Relaxed surfaces of MnNi9Ga2 (P4/mmm)

Miller indices refer to the conventional cell with roughly a = 3.5 Å, c = 10.6 Å. A slab's termination, or an adsorbate's site, needn't be the most stable one. Unless it was free, the lattice is the bulk crystal's, which may come from another functional.

A (001) slab (2 Ga, 1 Mn and 9 Ni atoms, net moment 6.5 μB), relaxed in RPBE with the first 4 atoms held:
12
Lattice="3.6244 0 0 0 3.6244 0 0 0 23.234" pbc="T T F"
Ni 1.812 0 10.695
Ni 0 1.812 10.695
Ga 0 0 12.505
Ni 1.812 1.812 12.496
Ni 1.812 0 7.176
Ni 0 1.812 7.176
Mn 0 0 8.906
Ni 1.812 1.812 8.899
Ni 1.812 0 14.293
Ni 0 1.812 14.293
Ni 1.812 1.812 16.026
Ga 0 0 16.086

A (001) slab with H added as an adsorbate (4 Ga, 1 H, 2 Mn and 18 Ni atoms, net moment 12.7 μB), relaxed in RPBE with the first 16 atoms held:
25
Lattice="3.6244 3.6244 0 -3.6244 3.6244 0 0 0 23.234" pbc="T T F"
Ga 0 0 5.898
Ga 0 3.624 5.898
Ni -1.812 1.812 5.958
Ni 1.812 1.812 5.958
Ni 0 1.812 7.691
Ni -1.812 3.624 7.691
Ni 1.812 3.624 7.691
Ni 0 5.437 7.691
Ga 0 0 9.479
Ni -1.812 1.812 9.488
Ni 1.812 1.812 9.488
Ga 0 3.624 9.479
Ni 0 1.812 11.289
Ni -1.812 3.624 11.289
Ni 1.812 3.624 11.289
Ni 0 5.437 11.289
Mn 0 0 13.084
Ni -1.812 1.812 13.073
Ni 1.812 1.812 13.073
Mn 0 3.624 13.077
Ni 0 1.825 14.822
Ni -1.799 3.624 14.822
Ni 1.799 3.624 14.822
Ni 0 5.423 14.822
H 0 0 15.173

A (001) slab with H added as an adsorbate (4 Ga, 1 H, 2 Mn and 18 Ni atoms, net moment 12.8 μB), relaxed in RPBE with the first 16 atoms held:
25
Lattice="3.6244 3.6244 0 -3.6244 3.6244 0 0 0 23.234" pbc="T T F"
Ga 0 0 5.898
Ga 0 3.624 5.898
Ni -1.812 1.812 5.958
Ni 1.812 1.812 5.958
Ni 0 1.812 7.691
Ni -1.812 3.624 7.691
Ni 1.812 3.624 7.691
Ni 0 5.437 7.691
Ga 0 0 9.479
Ni -1.812 1.812 9.488
Ni 1.812 1.812 9.488
Ga 0 3.624 9.479
Ni 0 1.812 11.289
Ni -1.812 3.624 11.289
Ni 1.812 3.624 11.289
Ni 0 5.437 11.289
Mn 0 0 13.074
Ni -1.812 1.812 13.051
Ni 1.812 1.812 13.106
Mn 0 3.624 13.074
Ni -0.013 1.812 14.824
Ni -1.812 3.611 14.824
Ni 1.812 3.638 14.824
Ni 0.013 5.437 14.824
H -1.812 1.812 15.276
